Relaxed structures: amorphous Ti47Zn27Ta15Ge11 oxide

A learned potential made each cell by melting and quenching, and DFT then relaxed it at 0 K.

A cell of the glass, with its volume free (Ge4O67Ta6Ti17Zn10), relaxed in r2SCAN+rVV10:
104
Lattice="10.6928 0 0 0 10.6928 0 0 0 10.6928" pbc="T T T"
O 8.09 3.744 0.014
Zn 4.941 6.127 0.047
Ti 9.198 5.347 0.229
Zn 7.681 8.207 0.206
O 6.689 9.942 0.195
O 5.241 4.193 0.418
Zn 2.773 1.342 0.546
O 0.52 10.691 0.492
Ta 3.19 8.753 0.621
O 0.184 6.44 0.723
O 3.086 6.447 0.728
O 3.913 10.468 0.699
O 9.542 1.938 0.858
Ti 0.127 8.652 1.112
O 8.058 6.459 1.193
O 1.522 4.419 1.387
Zn 5.677 0.25 1.561
O 3.767 2.499 1.876
Ti 8.377 3.018 1.913
O 9.628 4.443 1.875
O 1.735 8.998 1.864
O 1.442 1.728 2.013
O 6.508 2.074 1.965
O 9.588 9.953 2.087
Ti 10.488 0.92 2.154
O 5.365 5.937 2.222
O 4.139 8.185 2.228
Ta 5.236 3.735 2.25
Ti 2.165 3.316 2.698
Ti 0.131 5.871 2.695
Ge 3.512 6.44 2.701
O 10.166 7.742 2.683
O 7.117 4.287 2.767
Ti 7.175 6.186 2.836
O 7.228 8.19 2.781
O 1.738 6.544 3.048
O 3.608 4.612 3.127
O 9.171 2.084 3.284
O 5.301 10.489 3.434
Ta 8.737 8.907 3.523
O 8.971 5.942 3.763
O 0.74 4.294 3.896
O 0.156 0.434 4.081
Ti 4.288 9.098 4.131
O 8.053 10.57 4.096
Zn 6.395 1.202 4.162
O 5.189 2.847 4.271
O 3.944 7.063 4.35
O 2.464 2.532 4.466
O 2.789 9.774 4.552
O 6.634 6.468 4.719
Zn 1.957 0.694 4.911
Ta 9.313 1.158 5.133
O 8.994 8.15 5.258
Ti 8.551 6.056 5.54
Ge 0.586 3.971 5.621
O 7.546 1.871 5.671
Ta 3.937 3.12 5.651
Ti 5.124 6.681 5.713
O 10.457 2.464 5.916
O 7.648 4.513 5.876
O 4.994 8.641 5.863
O 4.253 4.967 6.101
O 10.201 5.236 6.246
O 9.371 10.487 6.376
O 3.282 1.438 6.546
O 1.962 3.891 6.765
O 5.277 2.621 7.016
Ti 7.175 3.251 7
O 8.01 6.989 7.11
Ti 9.193 8.808 7.119
O 2.908 7.268 7.256
O 10.648 7.593 7.275
O 5.447 6.926 7.585
Zn 2.95 5.411 7.769
Ti 4.341 8.597 7.801
O 2.78 9.633 7.785
Ti 4.398 1.164 8.078
O 8.633 3.04 8.055
O 5.329 10.223 8.126
Zn 10.266 5.737 8.151
O 0.111 9.742 8.201
O 6.486 4.613 8.301
Ta 1.488 8.257 8.271
O 7.879 9.294 8.299
Ge 7.007 6.322 8.462
Zn 1.81 2.826 8.653
O 1.271 6.37 9.019
O 0.298 1.723 9.129
O 6.044 1.612 9.177
Ti 6.948 10.621 9.248
O 3.215 1.609 9.349
O 8.692 6.041 9.266
O 8.598 0.846 9.496
O 2.728 4.394 9.474
Ti 9.517 2.67 9.614
O 4.042 8.2 9.64
Ti 10.177 10.556 9.694
Zn 6.349 3.376 9.818
O 10.591 4.3 9.847
O 6.403 7.039 9.96
O 1.512 8.597 10.178
O 9.488 8.896 10.434
Ge 1.63 5.396 10.548

A cell of the glass, with its volume free (Ge4O67Ta6Ti17Zn10), relaxed in r2SCAN+rVV10:
104
Lattice="10.6912 0 0 0 10.6912 0 0 0 10.6912" pbc="T T T"
Zn 9.325 3.583 0.008
O 2.948 2.583 0.139
O 7.814 2.29 0.169
O 10.627 6.79 0.239
O 6.381 7.047 0.325
O 3.22 8.11 0.3
O 8.771 8.402 0.683
O 3.503 10.641 0.844
O 2.418 5.319 0.869
Ta 5.035 8.288 0.86
Ti 2.011 9.415 0.855
O 5.027 3.913 0.954
Zn 8.904 6.374 1.075
Ti 4.041 1.651 1.54
O 6.384 9.62 1.614
O 1.09 0.094 1.796
Ti 10.516 1.313 1.756
O 8.943 0.319 1.905
Zn 7.442 1.79 1.924
O 9.834 3.199 1.869
Ti 3.716 4.784 1.941
O 4.66 6.498 1.943
Ta 8.186 9.238 2.234
O 1.527 8.307 2.309
O 5.67 1.277 2.404
O 3.267 3.006 2.596
O 8.571 5.389 2.663
O 4.404 8.756 2.733
O 7.306 7.759 3.287
O 3.542 0.542 3.383
O 9.709 8.617 3.371
Ti 5.111 10.418 3.414
O 0.285 1.896 3.595
O 8.074 2.351 3.677
O 0.493 4.987 3.708
O 3.381 5.449 3.686
Ti 4.515 7.034 3.728
Ta 9.694 3.776 3.757
Zn 2.318 2.064 3.991
Ta 0.773 8.486 4.008
O 7.319 10.24 3.973
Ge 7.642 6.053 4.062
O 5.892 5.899 4.328
O 2.732 7.551 4.643
Ti 1.878 5.565 4.771
O 0.785 10.146 4.76
Ti 7.425 1.372 5.041
O 8.488 4.734 4.968
O 5.224 8.55 5.01
O 2.259 3.788 5.143
Ti 7.011 8.759 5.137
O 5.555 0.529 5.221
O 0.403 7.059 5.361
Ti 0.138 1.149 5.516
O 10.169 2.977 5.539
O 8.056 7.162 5.55
O 8.896 0.715 5.85
O 1.863 1.527 5.914
O 6.775 2.784 6.034
Zn 3.539 8.459 6.211
Ge 4.668 0.731 6.733
O 4.556 4.855 6.704
O 2.083 5.643 6.712
O 4.134 2.364 6.778
Ti 2.459 3.153 6.839
O 7.387 9.281 6.79
Ge 6.05 3.992 7.029
O 3.442 10.211 7.003
Ti 0.688 6.985 7.239
Zn 9.805 3.65 7.328
Ti 8.461 6.675 7.304
O 1.713 8.467 7.291
O 0.183 0.162 7.375
O 9.94 5.597 7.511
Zn 9.081 10.116 7.47
O 7.139 5.302 7.596
O 4.365 7.459 7.667
O 0.902 2.885 7.858
O 9.845 8.063 7.882
O 5.807 0.542 8.064
Ta 3.617 5.872 8.099
Ti 1.634 10.173 8.149
O 8.533 2.59 8.297
O 5.951 3.201 8.637
Zn 6.667 9.225 8.638
O 3.047 3.849 8.705
O 7.554 7.42 8.77
O 2.51 0.916 8.922
O 1.854 6.431 8.983
O 8.101 10.614 9.13
Ta 7.251 1.644 9.191
O 4.898 5.394 9.463
Zn 4.24 0.159 9.616
Ti 1.474 2.494 9.644
Ti 6.785 5.958 9.633
Zn 10.055 8.391 9.877
O 5.256 9.224 9.876
O 1.043 9.471 9.869
Ti 4.5 3.388 9.95
O 0.428 4.15 10.074
O 5.248 1.671 10.408
O 8.175 5.132 10.351
Ge 1.153 5.691 10.427
O 0.172 1.693 10.595

A cell of the glass, with its volume free (Ge4O62Ta4Ti17Zn10), relaxed in r2SCAN+rVV10:
97
Lattice="10.4535 0 0 0 10.4535 0 0 0 10.4535" pbc="T T T"
O 9.352 1.751 0.052
Ti 2.398 7.117 0.132
O 1.343 3.152 0.161
O 4.19 6.481 0.24
O 0.655 10.442 0.395
O 6.581 2.606 0.785
Ta 2.65 10.054 0.803
O 4.506 0.829 0.89
Ti 3.008 2.569 0.907
O 0.817 5.837 0.946
O 6.219 5.213 0.995
O 8.495 4.138 1.214
O 1.371 8.424 1.301
O 6.313 7.933 1.391
Zn 9.769 6.833 1.491
Ti 9.367 2.659 1.885
O 2.247 1.309 2.036
Ti 4.965 6.514 1.973
Ti 10.181 9.744 1.971
O 2.959 3.931 2.119
O 2.995 6.669 2.247
O 9.052 8.384 2.272
Ta 6.512 3.841 2.392
O 3.426 9.4 2.469
O 9.493 0.856 2.621
O 0.248 3.623 2.649
Ti 1.516 5.04 2.626
Zn 4.922 0.454 3.004
O 5.161 2.52 3.051
O 5.054 4.976 3.116
Zn 7.218 8.413 3.125
O 7.94 2.651 3.193
Ti 2.054 8.165 3.151
O 6.857 10.339 3.2
O 7.641 5.232 3.367
O 0.705 6.698 3.351
O 0.881 9.686 3.43
O 5.386 7.565 3.57
Zn 1.382 1.149 3.819
Ti 3.796 3.501 4.11
Ti 7.887 0.945 4.175
O 2.162 4.663 4.401
O 2.939 1.991 4.732
O 8.021 7.643 4.824
O 2.82 7.93 4.794
O 4.534 10.088 4.799
Ti 8.129 5.776 4.941
Ge 4.531 8.343 4.869
O 0.118 1.951 5.178
Zn 0.792 6.468 5.245
O 8.976 10.311 5.313
O 6.731 1.477 5.452
O 9.805 5.117 5.541
Zn 0.888 3.648 5.572
O 4.721 3.841 5.595
O 0.065 8.132 6.043
Zn 3.385 0.587 6.115
O 7.252 4.753 6.188
O 5.311 7.707 6.311
Ti 10.191 0.799 6.547
Ta 8.622 8.554 6.513
O 1.486 10.419 6.592
O 1.864 6.637 6.853
Ti 5.734 4.171 7.074
O 7.036 9.576 7.062
Ge 6.592 0.994 7.186
O 1.637 3.868 7.317
O 4.879 0.288 7.433
Zn 8.955 5.103 7.371
O 8.42 6.973 7.397
Ta 1.427 8.546 7.447
O 8.379 1.39 7.493
O 3.289 8.761 7.58
Ge 2.574 5.261 7.668
Ti 5.173 8.853 7.722
O 4.321 5.233 7.767
O 5.873 2.567 7.905
O 9.712 9.647 7.857
O 0.164 1.595 8.214
O 6.622 4.893 8.821
O 9.311 4.482 9.081
O 6.074 8.09 9.104
Ti 8.699 0.52 9.201
O 6.811 0.672 9.232
O 1.152 7.951 9.16
O 2.253 5.591 9.371
Zn 4.839 5.014 9.723
O 2.602 1.054 9.835
Ti 0.828 1.589 9.828
Zn 0.571 4.726 9.782
Ti 5.542 1.784 10.095
O 4.274 3.192 10.094
Ti 7.845 5.005 10.119
O 3.378 8.735 10.195
O 8.409 9.493 10.339
O 8.371 6.757 10.433
Ge 7.249 8.172 10.388

A cell of the glass, with its volume free (Ge4O66Ta6Ti17Zn9), relaxed in r2SCAN+rVV10:
102
Lattice="10.9169 0 0 0 10.9169 0 0 0 10.9169" pbc="T T T"
O 6.083 4.933 0.028
Ti 4.126 0.145 0.221
O 1.102 9.099 0.203
Ge 4.995 3.554 0.364
O 3.418 4.276 0.591
O 8.511 3.434 0.658
O 8.87 6.711 0.771
O 3.548 9.232 0.799
O 5.92 9.992 0.766
O 7.763 0.655 0.889
O 10.56 0.426 0.958
Ti 5.17 8.14 1.018
Zn 7.683 5.163 1.112
O 0.94 4.045 1.353
O 2.207 7.059 1.44
O 3.781 1.115 1.585
O 5.971 2.889 1.653
Ti 7.684 2.271 1.761
O 8.915 9.338 1.922
Ti 2.075 8.761 2.194
Zn 3.26 5.558 2.26
Ta 7.224 10.229 2.311
O 4.817 6.869 2.363
Ti 9.62 7.447 2.412
Ti 10.661 10.36 2.542
O 1.577 10.601 2.515
O 10.206 5.737 2.77
O 0.236 8.492 2.824
O 6.037 8.811 2.791
Zn 2.503 1.382 3.021
O 7.328 4.808 3.037
O 8.9 2.068 3.099
Ti 0.539 4.311 3.11
O 6.376 0.828 3.174
O 4.344 4.234 3.196
O 3.254 8.716 3.532
O 0.924 2.459 3.723
O 8.553 7.246 3.814
O 1.842 5.204 3.901
Ti 4.825 7.938 4.05
O 10.426 0.195 4.155
Ti 5.689 4.58 4.158
Ti 8.646 5.387 4.199
O 8.016 10.065 4.169
O 3.796 1.186 4.512
O 10.024 4.027 4.527
Ge 5.53 1.363 4.648
Ta 10.073 2.019 4.645
O 4.89 6.23 4.904
O 5.951 3.004 5.012
O 6.114 8.482 5.315
O 8.337 2.017 5.645
O 7.553 5.36 5.586
Zn 1.759 4.837 5.811
Ta 7.351 9.751 5.813
O 3.711 8.21 5.932
O 6.1 0.283 5.96
Zn 2.804 1.228 6.156
O 3.767 4.657 6.443
Ge 3.997 6.469 6.511
O 10.635 1.773 6.565
O 2.209 10.462 6.572
O 0.201 8.44 6.711
O 2.039 2.83 6.787
O 8.197 8.199 6.811
O 2.209 6.58 6.929
Zn 7.156 6.556 6.978
Ta 2.115 8.7 6.969
O 0.293 4.674 7.1
O 8.79 10.565 7.061
Ti 8.774 1.638 7.302
O 4.521 1.987 7.475
O 5.275 6.782 7.705
Ti 3.577 3.55 7.909
Ta 9.695 8.961 7.875
Ti 0.464 3.071 7.964
O 9.299 3.093 8.208
Zn 0.275 5.999 8.462
O 7.296 1.325 8.646
Ge 5.547 1.312 8.706
O 2.505 8.637 8.782
O 7.415 6.202 8.946
O 9.886 7.312 8.92
O 10.857 10.094 8.857
O 4.618 4.608 8.977
O 2.175 3.428 9.142
O 5.236 10.636 9.325
O 0.135 1.726 9.533
Ti 5.523 6.153 9.54
O 8.323 9.161 9.484
O 10.914 4.374 9.731
O 1.677 6.242 9.893
Zn 9.589 3.021 10.14
Ti 8.28 7.383 10.054
Zn 7.158 10.547 10.094
O 2.53 0.397 10.219
O 4.927 2.086 10.235
Ta 0.694 0.077 10.339
O 4.21 7.145 10.462
Ti 2.381 7.837 10.479
Ti 1.619 4.501 10.62
O 6.553 7.558 10.864

A cell of the glass, with its volume free (Ge4O67Ta6Ti17Zn10), relaxed in r2SCAN+rVV10:
104
Lattice="10.8322 0 0 0 10.8322 0 0 0 10.8322" pbc="T T T"
Ti 5.056 9.839 0.158
O 7.363 2.976 0.285
O 0.406 8.658 0.427
Ti 4.268 6.478 0.563
O 5.553 7.89 0.609
O 6.677 10.509 0.724
O 8.399 8.49 0.756
O 2.632 6.759 0.959
Ti 7.226 7.236 1.133
Ti 8.545 10.319 1.141
Ta 0.734 3.899 1.271
Zn 6.476 1.611 1.417
O 4.827 2.658 1.394
O 9.759 4.683 1.525
O 2.421 2.529 1.691
O 1.621 10.622 1.736
O 4.263 9.766 1.897
O 8.252 1.161 2.13
O 4.86 5.802 2.181
Ti 0.128 8.588 2.284
O 10.656 2.551 2.427
O 10.219 7.054 2.645
O 9.808 9.944 2.558
O 1.352 4.828 2.807
O 7.556 6.452 2.765
Zn 1.16 1.281 2.966
Ti 2.994 9.965 3.041
Ti 4.059 2.374 3.078
Ta 9.1 5.407 3.084
O 1.691 8.587 3.363
O 5.633 1.472 3.458
Ti 9.137 2.003 3.498
O 8.38 3.632 3.563
O 6.656 9.529 3.592
O 3.015 0.929 3.782
Ge 4.288 5.629 3.8
O 4.063 3.886 4.064
Ti 6.617 0.231 4.437
O 2.778 6.31 4.404
O 10.761 1.137 4.502
Ti 1.12 5.202 4.619
O 10.134 5.391 4.663
Zn 5.604 8.399 4.686
O 3.732 9.303 4.69
O 8.278 0.819 4.764
O 5.443 6.46 4.817
Ti 2.196 8.174 5.287
O 8.882 8.576 5.297
Zn 10.03 10.174 5.275
O 1.344 3.612 5.369
O 1.022 9.327 5.774
Zn 3.646 0.232 5.937
O 1.068 6.723 6.023
O 5.667 10.628 6.016
Ti 0.039 1.864 6.26
O 9.697 3.238 6.284
O 4.402 2.202 6.368
O 7.145 3.237 6.421
O 1.961 1.146 6.489
Zn 2.811 3.24 6.479
Zn 5.072 6.529 6.731
O 6.266 8.168 6.712
O 8.137 5.997 6.817
Ta 8.214 7.884 6.822
O 3.484 7.803 6.852
O 10.006 0.47 6.98
Ti 8.531 4.188 7.316
O 4.683 4.752 7.361
Ta 5.75 2.752 7.56
Ge 0.363 6.943 7.605
Ti 6.181 10.098 7.766
O 9.855 8.042 7.891
O 3.141 10.268 7.863
O 2.12 4.53 7.988
O 10.495 5.376 7.974
O 7.899 9.559 8.005
Ge 1.781 0.632 8.238
O 6.316 1.067 8.242
O 0.79 2.242 8.185
Ti 3.341 8.454 8.533
Zn 9.609 10.317 8.641
O 6.865 4.106 8.659
O 1.558 7.565 8.739
O 9.339 3.474 8.878
Ti 3.696 4.84 8.909
O 0.685 10.282 9.031
O 4.333 2.903 9.097
Ta 0.463 3.96 9.088
O 5.2 9.211 9.068
O 3.923 6.667 9.344
O 2.208 1.062 10.032
Zn 9.024 2.218 10.432
O 2.348 3.873 10.379
Ge 6.707 4.405 10.379
O 3.014 9.222 10.405
O 9.227 0.244 10.478
O 4.569 0.693 10.622
O 4.967 4.796 10.58
O 0.418 5.266 10.561
Zn 1.158 7.009 10.602
O 0.059 2.736 10.677
Ta 3.516 2.308 10.797
O 7.512 5.902 10.773
Ti 1.52 10.112 10.775

A cell of the glass, with its volume free (Ge4O62Ta4Ti17Zn10), relaxed in r2SCAN+rVV10:
97
Lattice="10.5559 0 0 0 10.5559 0 0 0 10.5559" pbc="T T T"
O 9.722 3.797 0.04
O 8.129 6.003 0.037
O 3.673 3.601 0.051
Ti 9.344 7.816 0.064
O 8.529 0.31 0.364
Ge 7.038 9.929 0.364
O 10.465 9.108 0.583
Ti 8.852 2.184 0.691
O 7.546 8.279 0.685
O 2.837 0.87 0.816
Ti 6.41 6.482 0.872
Ti 10.072 5.246 1.023
O 2.799 8.002 1.032
O 6.065 4.612 1.123
O 10.468 1.637 1.308
O 5.861 10.438 1.509
Ti 4.265 9.175 1.576
Ti 4.528 3.935 1.673
Ti 10.286 10.458 1.842
O 1.1 5.015 2
O 9.535 6.983 2.015
O 5.229 7.813 2.02
Zn 2.48 6.446 2.095
O 4.549 2.192 2.322
O 7.944 2.174 2.274
O 8.923 4.544 2.531
Ge 2.952 1.208 2.56
O 3.96 5.338 2.708
Zn 6.181 1.248 2.84
O 1.34 0.051 2.938
O 6.88 6.349 2.888
O 9.133 10.04 3.066
O 2.243 2.642 3.248
O 3.747 10.187 3.159
Ta 8.633 6.283 3.533
Ti 1.12 3.997 3.66
Zn 5.11 6.642 3.791
Ta 8.41 3.166 3.918
O 2.325 7.466 3.874
O 10.29 2.929 4.093
Ti 1.793 9.302 4.228
O 6.582 2.619 4.261
O 10.396 5.709 4.358
O 6.444 10.538 4.436
Zn 8.16 9.587 4.584
O 7.904 4.767 4.946
O 4.45 1.431 5.036
O 2.073 4.852 4.961
O 8.407 7.536 4.952
O 4.868 8.221 4.958
O 0.441 8.526 5.059
Ti 4.581 10.044 5.132
Ta 1.24 6.629 5.292
O 8.524 1.8 5.463
O 2.755 9.884 5.601
Ti 6.506 1.425 5.766
O 5.279 5.667 5.805
Zn 3.824 2.787 6.107
Ti 6.632 4.829 6.543
Zn 4.263 7.231 6.54
O 8.231 9.42 6.537
O 5.835 3.015 6.626
O 0.389 2.624 6.687
O 2.373 6.722 6.823
O 5.391 10.514 6.795
O 10.463 6.864 6.888
Ta 8.73 7.651 6.952
Ge 9.27 2.095 7.121
O 7.483 6.347 7.338
O 7.452 1.339 7.545
O 3.087 3.488 7.645
O 8.421 3.639 7.62
Ge 1.363 3.326 7.955
O 9.945 0.665 8.107
O 4.296 8.394 8.078
O 0.62 4.838 8.309
Zn 8.295 10.234 8.352
O 6.055 4.498 8.506
Ti 1.178 6.557 8.493
Ti 4.742 10.151 8.499
Zn 1.106 10.333 8.494
O 2.961 0.367 8.566
Ti 6.404 2.612 8.57
O 9.053 8.271 8.796
O 1.661 8.416 8.952
O 4.971 1.629 9.153
O 6.58 9.952 9.225
Zn 8.281 4.607 9.286
Zn 4.355 4.957 9.299
O 2.778 6.119 9.304
O 1.416 2.32 9.407
Ti 3.327 7.89 9.737
Ti 3.121 1.848 9.855
O 7.484 2.641 10.001
O 0.101 6.473 10.232
O 5.093 6.688 10.226
O 4.356 9.413 10.298
